Relaxed structures from a DFT study of these cases:
- interstitial Al in RuAl (Pm-3m)
- Ru vacancy in RuAl (Pm-3m)
- interstitial Ru in RuAl (Pm-3m)
- Al on Ru's site in RuAl (Pm-3m)
- Ru on Al's site in RuAl (Pm-3m)
- Al vacancy in RuAl (Pm-3m)

They can include metastable forms and reference structures, such as a clean host or a free molecule. Learned potentials proposed many of the starting structures, and made any amorphous part.

A periodic cell (Al107Ru108, net moment 5.2 μB), relaxed in r2SCAN:
215
Lattice="8.9509 8.9509 8.9509 -8.9509 8.9509 -8.9509 -8.9509 -8.9509 8.9509" pbc="T T T"
Ru -8.957 5.976 -5.961
Ru -5.961 5.976 -5.961
Ru -6.04 9.024 -6.04
Al -10.444 4.474 -4.475
Al -7.459 4.479 -4.476
Al -4.475 4.474 -4.475
Al -7.459 7.458 -4.475
Al -4.492 7.475 -4.492
Al -4.475 10.443 -4.475
Ru -11.936 2.986 -2.982
Ru -8.949 2.982 -2.984
Ru -5.969 2.982 -2.984
Ru -2.982 2.986 -2.982
Ru -8.953 5.969 -2.985
Ru -5.965 5.969 -2.985
Ru -2.984 5.967 -2.984
Ru -5.961 8.945 -2.993
Ru -2.985 8.948 -2.985
Ru -2.985 11.937 -2.985
Al -13.426 1.492 -1.493
Al -10.446 1.492 -1.491
Al -7.459 1.492 -1.487
Al -4.472 1.492 -1.491
Al -1.493 1.492 -1.493
Al -10.442 4.476 -1.493
Al -7.459 4.474 -1.491
Al -4.477 4.476 -1.493
Al -1.476 4.459 -1.476
Al -7.459 7.46 -1.495
Al -4.475 7.458 -1.491
Al -1.493 7.46 -1.493
Al -4.476 10.443 -1.495
Al -1.491 10.443 -1.491
Al -1.493 13.425 -1.493
Ru -8.956 0.001 0.001
Ru -5.963 0.001 0.001
Ru -11.944 2.99 -0.006
Ru -8.956 2.983 0.001
Ru -5.963 2.983 0.001
Ru -2.974 2.99 -0.006
Ru -8.949 5.967 0.001
Ru -5.969 5.967 0.001
Ru -2.982 5.966 -0.002
Ru -0.006 5.958 -0.006
Ru 0.001 8.946 0.001
Ru -5.968 8.952 -0.005
Ru -2.984 8.952 0.001
Ru -2.984 11.933 0.001
Ru 0.001 11.939 0.001
Ru -0.006 14.927 -0.006
Ru -14.991 0.073 0.073
Ru 0.073 0.073 0.073
Ru 0.073 2.911 0.073
Al -13.426 -1.493 1.492
Al -10.446 -1.491 1.492
Al -7.459 -1.487 1.492
Al -4.472 -1.491 1.492
Al -1.493 -1.493 1.492
Al -13.362 1.492 1.492
Al -10.451 1.492 1.492
Al -7.459 1.492 1.492
Al -4.467 1.492 1.492
Al -1.556 1.492 1.492
Al -10.446 4.475 1.492
Al -7.459 4.47 1.492
Al -4.472 4.475 1.492
Al -1.493 4.476 1.492
Al 1.492 4.54 1.492
Al -7.459 7.464 1.492
Al -4.477 7.46 1.492
Al -1.491 7.455 1.492
Al 1.492 7.451 1.492
Al -4.48 10.443 1.492
Al -1.487 10.443 1.492
Al 1.492 10.443 1.492
Al -1.491 13.43 1.492
Al 1.492 13.435 1.492
Al 1.492 16.346 1.492
Ru 0.073 0.073 2.911
Ru 0.073 2.911 2.911
Ru 2.911 2.911 2.911
Ru -11.936 -2.982 2.986
Ru -8.949 -2.984 2.982
Ru -5.969 -2.984 2.982
Ru -2.982 -2.982 2.986
Ru -11.944 -0.006 2.99
Ru -8.956 0.001 2.983
Ru -5.963 0.001 2.983
Ru -2.974 -0.006 2.99
Ru -11.944 2.99 2.99
Ru -8.956 2.983 2.983
Ru -5.963 2.983 2.983
Ru -2.974 2.99 2.99
Ru -8.949 5.967 2.982
Ru -5.969 5.967 2.982
Ru -2.982 5.966 2.986
Ru -0.006 5.958 2.99
Ru 2.99 5.958 2.99
Ru 0.001 8.946 2.983
Ru 2.983 8.946 2.983
Ru -5.968 8.952 2.988
Ru -2.984 8.952 2.982
Ru -2.984 11.933 2.982
Ru 0.001 11.939 2.983
Ru 2.983 11.939 2.983
Al -10.444 -4.475 4.474
Al -7.459 -4.476 4.479
Al -4.475 -4.475 4.474
Al -10.442 -1.493 4.476
Al -7.459 -1.491 4.474
Al -4.477 -1.493 4.476
Al -1.476 -1.476 4.459
Al -10.446 1.492 4.475
Al -7.459 1.492 4.47
Al -4.472 1.492 4.475
Al -1.493 1.492 4.476
Al 1.492 1.492 4.54
Al -10.442 4.476 4.476
Al -7.459 4.474 4.474
Al -4.477 4.476 4.476
Al -1.476 4.459 4.459
Al 1.492 4.476 4.476
Al 4.459 4.459 4.459
Al -7.459 7.46 4.479
Al -4.475 7.458 4.474
Al -1.493 7.46 4.476
Al 1.492 7.455 4.475
Al 4.476 7.46 4.476
Al -4.476 10.443 4.479
Al -1.491 10.443 4.474
Al 1.492 10.443 4.47
Al 4.474 10.443 4.474
Ru -8.957 -5.961 5.976
Ru -5.961 -5.961 5.976
Ru -8.953 -2.985 5.969
Ru -5.965 -2.985 5.969
Ru -2.984 -2.984 5.967
Ru -8.949 0.001 5.967
Ru -5.969 0.001 5.967
Ru -2.982 -0.002 5.966
Ru -0.006 -0.006 5.958
Ru -8.949 2.982 5.967
Ru -5.969 2.982 5.967
Ru -2.982 2.986 5.966
Ru -0.006 2.99 5.958
Ru 2.99 2.99 5.958
Ru -8.953 5.969 5.969
Ru -5.965 5.969 5.969
Ru -2.984 5.967 5.967
Ru -0.002 5.966 5.966
Ru 2.986 5.966 5.966
Ru 5.967 5.967 5.967
Ru -5.961 8.945 5.976
Ru -2.985 8.948 5.969
Ru 5.969 8.948 5.969
Ru 0.001 8.952 5.967
Ru 2.982 8.952 5.967
Al -7.459 -4.475 7.458
Al -4.492 -4.492 7.475
Al -7.459 -1.495 7.46
Al -4.475 -1.491 7.458
Al -1.493 -1.493 7.46
Al -7.459 1.492 7.464
Al -4.477 1.492 7.46
Al -1.491 1.492 7.455
Al 1.492 1.492 7.451
Al -7.459 4.479 7.46
Al -4.475 4.474 7.458
Al -1.493 4.476 7.46
Al 1.492 4.475 7.455
Al 4.476 4.476 7.46
Al -7.459 7.458 7.458
Al -4.492 7.475 7.475
Al -1.491 7.458 7.458
Al 1.492 7.46 7.46
Al 4.474 7.458 7.458
Al 7.475 7.475 7.475
Ru -5.961 -2.993 8.945
Ru -2.985 -2.985 8.948
Ru 0.001 0.001 8.946
Ru 0.001 2.983 8.946
Ru 2.983 2.983 8.946
Ru -5.961 5.976 8.945
Ru -2.985 5.969 8.948
Ru 5.969 5.969 8.948
Ru -2.993 8.945 8.945
Ru 5.976 8.945 8.945
Ru -6.04 -6.04 9.024
Ru -5.968 -0.005 8.952
Ru -2.984 0.001 8.952
Ru -5.968 2.988 8.952
Ru -2.984 2.982 8.952
Ru 0.001 5.967 8.952
Ru 2.982 5.967 8.952
Al -4.475 -4.475 10.443
Al -4.476 -1.495 10.443
Al -1.491 -1.491 10.443
Al -4.48 1.492 10.443
Al -1.487 1.492 10.443
Al 1.492 1.492 10.443
Al -4.476 4.479 10.443
Al -1.491 4.474 10.443
Al 1.492 4.47 10.443
Al 4.474 4.474 10.443
Ru -2.985 -2.985 11.937
Ru -2.984 0.001 11.933
Ru 0.001 0.001 11.939
Ru -2.984 2.982 11.933
Ru 0.001 2.983 11.939
Ru 2.983 2.983 11.939
Al -1.493 -1.493 13.425
Al -1.491 1.492 13.43
Al 1.492 1.492 13.435
Ru -0.006 -0.006 14.927
Al 1.492 1.492 16.346

A periodic cell (Al107Ru109, net moment 2.4 μB), relaxed in r2SCAN:
216
Lattice="8.9509 8.9509 8.9509 -8.9509 8.9509 -8.9509 -8.9509 -8.9509 8.9509" pbc="T T T"
Ru -8.954 5.975 -5.964
Ru -5.964 5.975 -5.964
Ru -5.961 8.944 -5.961
Al -10.441 4.476 -4.477
Al -7.459 4.478 -4.478
Al -4.477 4.476 -4.477
Al -4.46 7.443 -4.46
Al -7.459 7.452 -4.468
Al -4.468 10.443 -4.468
Ru -8.95 2.983 -2.984
Ru -5.968 2.983 -2.984
Ru -8.95 5.963 -2.98
Ru -5.968 5.963 -2.98
Ru -2.984 5.967 -2.984
Ru -5.964 8.948 -2.991
Ru -2.98 8.952 -2.98
Ru -2.98 11.934 -2.98
Al -10.445 1.492 -1.489
Al -7.459 1.492 -1.491
Al -4.473 1.492 -1.489
Al -10.443 4.474 -1.49
Al -7.459 4.472 -1.489
Al -4.475 4.474 -1.49
Al -1.507 4.491 -1.507
Al -7.459 7.462 -1.494
Al -4.477 7.46 -1.492
Al -1.49 7.459 -1.49
Al -4.478 10.443 -1.494
Al -1.489 10.443 -1.489
Al -1.49 13.426 -1.49
Ru -8.953 0.001 0.001
Ru -5.965 0.001 0.001
Ru -11.942 2.987 -0.003
Ru -8.953 2.983 0.001
Ru -5.965 2.983 0.001
Ru -2.976 2.987 -0.003
Ru -0.006 2.99 -0.006
Ru -8.95 5.967 0.001
Ru -5.968 5.967 0.001
Ru -2.988 5.971 0.001
Ru -0.003 5.96 -0.003
Ru 0.001 8.949 0.001
Ru -5.968 8.952 -0.002
Ru -2.984 8.952 0.001
Ru -2.984 11.934 0.001
Ru 0.001 11.937 0.001
Ru -0.003 14.926 -0.003
Al -10.445 -1.489 1.492
Al -7.459 -1.491 1.492
Al -4.473 -1.489 1.492
Al -13.422 1.492 1.492
Al -10.448 1.492 1.492
Al -7.459 1.492 1.492
Al -4.471 1.492 1.492
Al -1.496 1.492 1.492
Ru 1.492 1.492 1.492
Al -10.445 4.473 1.492
Al -7.459 4.475 1.492
Al -4.473 4.473 1.492
Al -1.499 4.483 1.492
Al 1.492 4.48 1.492
Al -7.459 7.46 1.492
Al -4.479 7.462 1.492
Al -1.489 7.457 1.492
Al 1.492 7.454 1.492
Al -4.476 10.443 1.492
Al -1.491 10.443 1.492
Al 1.492 10.443 1.492
Al -1.489 13.429 1.492
Al 1.492 13.431 1.492
Al 1.492 16.406 1.492
Ru -8.95 -2.984 2.983
Ru -5.968 -2.984 2.983
Ru -11.942 -0.003 2.987
Ru -8.953 0.001 2.983
Ru -5.965 0.001 2.983
Ru -2.976 -0.003 2.987
Ru -0.006 -0.006 2.99
Ru -11.942 2.987 2.987
Ru -8.953 2.983 2.983
Ru -5.965 2.983 2.983
Ru -2.976 2.987 2.987
Ru -0.006 2.99 2.99
Ru 2.99 2.99 2.99
Ru -8.95 5.967 2.983
Ru -5.968 5.967 2.983
Ru -2.988 5.971 2.983
Ru -0.003 5.96 2.987
Ru 2.987 5.96 2.987
Ru 0.001 8.949 2.983
Ru 2.983 8.949 2.983
Ru -5.968 8.952 2.986
Ru -2.984 8.952 2.983
Ru -2.984 11.934 2.983
Ru 0.001 11.937 2.983
Ru 2.983 11.937 2.983
Al -10.441 -4.477 4.476
Al -7.459 -4.478 4.478
Al -4.477 -4.477 4.476
Al -10.443 -1.49 4.474
Al -7.459 -1.489 4.472
Al -4.475 -1.49 4.474
Al -1.507 -1.507 4.491
Al -10.445 1.492 4.473
Al -7.459 1.492 4.475
Al -4.473 1.492 4.473
Al -1.499 1.492 4.483
Al 1.492 1.492 4.48
Al -10.443 4.474 4.474
Al -7.459 4.472 4.472
Al -4.475 4.474 4.474
Al -1.507 4.491 4.491
Al 1.492 4.483 4.483
Al 4.491 4.491 4.491
Al -7.459 7.462 4.478
Al -4.477 7.46 4.476
Al -1.49 7.459 4.474
Al 1.492 7.457 4.473
Al 4.474 7.459 4.474
Al -4.478 10.443 4.478
Al -1.489 10.443 4.472
Al 1.492 10.443 4.475
Al 4.472 10.443 4.472
Ru -8.954 -5.964 5.975
Ru -5.964 -5.964 5.975
Ru -8.95 -2.98 5.963
Ru -5.968 -2.98 5.963
Ru -2.984 -2.984 5.967
Ru -8.95 0.001 5.967
Ru -5.968 0.001 5.967
Ru -2.988 0.001 5.971
Ru -0.003 -0.003 5.96
Ru -8.95 2.983 5.967
Ru -5.968 2.983 5.967
Ru -2.988 2.983 5.971
Ru -0.003 2.987 5.96
Ru 2.987 2.987 5.96
Ru -8.95 5.963 5.963
Ru -5.968 5.963 5.963
Ru -2.984 5.967 5.967
Ru 0.001 5.971 5.971
Ru 2.983 5.971 5.971
Ru 5.967 5.967 5.967
Ru -5.964 8.948 5.975
Ru -2.98 8.952 5.963
Ru 0.001 8.952 5.967
Ru 2.983 8.952 5.967
Ru 5.963 8.952 5.963
Ru -2.98 11.934 5.963
Ru 5.963 11.934 5.963
Al -4.46 -4.46 7.443
Al -4.46 7.443 7.443
Al 7.443 7.443 7.443
Al -7.459 -4.468 7.452
Al -7.459 -1.494 7.462
Al -4.477 -1.492 7.46
Al -1.49 -1.49 7.459
Al -7.459 1.492 7.46
Al -4.479 1.492 7.462
Al -1.489 1.492 7.457
Al 1.492 1.492 7.454
Al -7.459 4.478 7.462
Al -4.477 4.476 7.46
Al -1.49 4.474 7.459
Al 1.492 4.473 7.457
Al 4.474 4.474 7.459
Al -7.459 7.452 7.452
Al -1.492 7.46 7.46
Al 1.492 7.462 7.462
Al 4.476 7.46 7.46
Al -4.468 10.443 7.452
Al 7.452 10.443 7.452
Ru -5.961 -5.961 8.944
Ru -5.964 -2.991 8.948
Ru 0.001 0.001 8.949
Ru 0.001 2.983 8.949
Ru 2.983 2.983 8.949
Ru -5.964 5.975 8.948
Ru -5.961 8.944 8.944
Ru -2.991 8.948 8.948
Ru 5.975 8.948 8.948
Ru 8.944 8.944 8.944
Ru -2.98 -2.98 8.952
Ru -5.968 -0.002 8.952
Ru -2.984 0.001 8.952
Ru -5.968 2.986 8.952
Ru -2.984 2.983 8.952
Ru -2.98 5.963 8.952
Ru 0.001 5.967 8.952
Ru 2.983 5.967 8.952
Ru 5.963 5.963 8.952
Al -4.468 -4.468 10.443
Al -4.478 -1.494 10.443
Al -1.489 -1.489 10.443
Al -4.476 1.492 10.443
Al -1.491 1.492 10.443
Al 1.492 1.492 10.443
Al -4.478 4.478 10.443
Al -1.489 4.472 10.443
Al 1.492 4.475 10.443
Al 4.472 4.472 10.443
Al -4.468 7.452 10.443
Al 7.452 7.452 10.443
Ru -2.98 -2.98 11.934
Ru -2.984 0.001 11.934
Ru 0.001 0.001 11.937
Ru -2.984 2.983 11.934
Ru 0.001 2.983 11.937
Ru 2.983 2.983 11.937
Ru -2.98 5.963 11.934
Ru 5.963 5.963 11.934
Al -1.49 -1.49 13.426
Al -1.489 1.492 13.429
Al 1.492 1.492 13.431
Ru -0.003 -0.003 14.926
Al 1.492 1.492 16.406

A periodic cell (Al109Ru107), relaxed in r2SCAN:
216
Lattice="8.9509 8.9509 8.9509 -8.9509 8.9509 -8.9509 -8.9509 -8.9509 8.9509" pbc="T T T"
Al -7.38 7.38 -7.38
Ru -8.951 5.96 -5.96
Ru -5.96 8.951 -5.96
Ru -5.942 5.942 -5.942
Al -10.439 4.469 -4.469
Al -7.463 4.469 -4.469
Al -4.475 4.475 -4.475
Al -7.465 7.465 -4.486
Al -4.469 7.463 -4.469
Al -4.469 10.439 -4.469
Ru -11.934 2.98 -2.98
Ru -8.951 2.979 -2.979
Ru -5.967 2.98 -2.98
Ru -3.009 3.009 -3.009
Ru -8.951 5.97 -2.982
Ru -5.971 5.971 -2.983
Ru -2.98 5.967 -2.98
Ru -5.97 8.951 -2.982
Ru -2.979 8.951 -2.979
Ru -2.98 11.934 -2.98
Al -1.571 1.571 -1.571
Al -13.437 1.486 -1.486
Al -10.444 1.488 -1.488
Al -7.458 1.488 -1.488
Al -4.465 1.486 -1.486
Al -10.444 4.475 -1.493
Al -7.458 4.475 -1.493
Al -4.482 4.482 -1.488
Al -1.486 4.465 -1.486
Al -7.463 7.463 -1.493
Al -4.475 7.458 -1.493
Al -1.488 7.458 -1.488
Al -4.475 10.444 -1.493
Al -1.488 10.444 -1.488
Al -1.486 13.437 -1.486
Ru -15.025 0 0
Ru -11.941 0 0
Ru -8.951 0 0
Ru -5.961 0 0
Ru -2.877 0 0
Al 0 0 0
Ru 0 2.877 0
Ru -11.933 2.981 0
Ru -8.951 2.987 0
Ru -5.969 2.981 0
Ru -2.991 2.991 0
Ru -8.951 5.964 0
Ru -5.971 5.971 0
Ru -2.981 5.969 0
Ru 0 5.961 0
Ru -5.964 8.951 0
Ru -2.987 8.951 0
Ru 0 8.951 0
Ru -2.981 11.933 0
Ru 0 11.941 0
Ru 0 15.025 0
Al -13.437 -1.486 1.486
Al -10.444 -1.488 1.488
Al -7.458 -1.488 1.488
Al -4.465 -1.486 1.486
Al -13.437 1.486 1.486
Al -10.444 1.488 1.488
Al -7.458 1.488 1.488
Al -4.465 1.486 1.486
Al -10.444 4.475 1.493
Al -7.458 4.475 1.493
Al -4.482 4.482 1.488
Al -1.486 4.465 1.486
Al 1.486 4.465 1.486
Al -7.463 7.463 1.493
Al -4.475 7.458 1.493
Al -1.488 7.458 1.488
Al 1.488 7.458 1.488
Al -4.475 10.444 1.493
Al -1.488 10.444 1.488
Al 1.488 10.444 1.488
Al -1.486 13.437 1.486
Al 1.486 13.437 1.486
Al -1.571 -1.571 1.571
Al -1.571 1.571 1.571
Al 1.571 1.571 1.571
Ru 0 0 2.877
Ru -11.934 -2.98 2.98
Ru -8.951 -2.979 2.979
Ru -5.967 -2.98 2.98
Ru -3.009 -3.009 3.009
Ru -11.933 0 2.981
Ru -8.951 0 2.987
Ru -5.969 0 2.981
Ru -2.991 0 2.991
Ru -11.934 2.98 2.98
Ru -8.951 2.979 2.979
Ru -5.967 2.98 2.98
Ru -3.009 3.009 3.009
Ru 0 2.991 2.991
Ru 3.009 3.009 3.009
Ru -8.951 5.97 2.982
Ru -5.971 5.971 2.983
Ru -2.98 5.967 2.98
Ru 0 5.969 2.981
Ru 2.98 5.967 2.98
Ru -5.97 8.951 2.982
Ru -2.979 8.951 2.979
Ru 0 8.951 2.987
Ru 2.979 8.951 2.979
Ru -2.98 11.934 2.98
Ru 0 11.933 2.981
Ru 2.98 11.934 2.98
Al -10.439 -4.469 4.469
Al -7.463 -4.469 4.469
Al -4.475 -4.475 4.475
Al -10.444 -1.493 4.475
Al -7.458 -1.493 4.475
Al -4.482 -1.488 4.482
Al -1.486 -1.486 4.465
Al -10.444 1.493 4.475
Al -7.458 1.493 4.475
Al -4.482 1.488 4.482
Al -1.486 1.486 4.465
Al 1.486 1.486 4.465
Al -10.439 4.469 4.469
Al -7.463 4.469 4.469
Al -4.475 4.475 4.475
Al -1.488 4.482 4.482
Al 1.488 4.482 4.482
Al 4.475 4.475 4.475
Al -7.465 7.465 4.486
Al -4.469 7.463 4.469
Al -1.493 7.458 4.475
Al 1.493 7.458 4.475
Al 4.469 7.463 4.469
Al -4.469 10.439 4.469
Al -1.493 10.444 4.475
Al 1.493 10.444 4.475
Al 4.469 10.439 4.469
Ru -5.942 -5.942 5.942
Ru -5.942 5.942 5.942
Ru 5.942 5.942 5.942
Ru -8.951 -5.96 5.96
Ru -8.951 -2.982 5.97
Ru -5.971 -2.983 5.971
Ru -2.98 -2.98 5.967
Ru -8.951 0 5.964
Ru -5.971 0 5.971
Ru -2.981 0 5.969
Ru 0 0 5.961
Ru -8.951 2.982 5.97
Ru -5.971 2.983 5.971
Ru -2.98 2.98 5.967
Ru 0 2.981 5.969
Ru 2.98 2.98 5.967
Ru -8.951 5.96 5.96
Ru -2.983 5.971 5.971
Ru 0 5.971 5.971
Ru 2.983 5.971 5.971
Ru -5.96 8.951 5.96
Ru -2.982 8.951 5.97
Ru 0 8.951 5.964
Ru 2.982 8.951 5.97
Ru 5.96 8.951 5.96
Al -7.38 -7.38 7.38
Al -7.38 7.38 7.38
Al 7.38 7.38 7.38
Al -7.465 -4.486 7.465
Al -4.469 -4.469 7.463
Al -7.463 -1.493 7.463
Al -4.475 -1.493 7.458
Al -1.488 -1.488 7.458
Al -7.463 1.493 7.463
Al -4.475 1.493 7.458
Al -1.488 1.488 7.458
Al 1.488 1.488 7.458
Al -7.465 4.486 7.465
Al -4.469 4.469 7.463
Al -1.493 4.475 7.458
Al 1.493 4.475 7.458
Al 4.469 4.469 7.463
Al -4.486 7.465 7.465
Al -1.493 7.463 7.463
Al 1.493 7.463 7.463
Al 4.486 7.465 7.465
Ru -5.96 -5.96 8.951
Ru -5.97 -2.982 8.951
Ru -2.979 -2.979 8.951
Ru -5.964 0 8.951
Ru -2.987 0 8.951
Ru 0 0 8.951
Ru -5.97 2.982 8.951
Ru -2.979 2.979 8.951
Ru 0 2.987 8.951
Ru 2.979 2.979 8.951
Ru -5.96 5.96 8.951
Ru -2.982 5.97 8.951
Ru 0 5.964 8.951
Ru 2.982 5.97 8.951
Ru 5.96 5.96 8.951
Al -4.469 -4.469 10.439
Al -4.475 -1.493 10.444
Al -1.488 -1.488 10.444
Al -4.475 1.493 10.444
Al -1.488 1.488 10.444
Al 1.488 1.488 10.444
Al -4.469 4.469 10.439
Al -1.493 4.475 10.444
Al 1.493 4.475 10.444
Al 4.469 4.469 10.439
Ru -2.98 -2.98 11.934
Ru -2.981 0 11.933
Ru 0 0 11.941
Ru -2.98 2.98 11.934
Ru 0 2.981 11.933
Ru 2.98 2.98 11.934
Al -1.486 -1.486 13.437
Al -1.486 1.486 13.437
Al 1.486 1.486 13.437
Ru 0 0 15.025
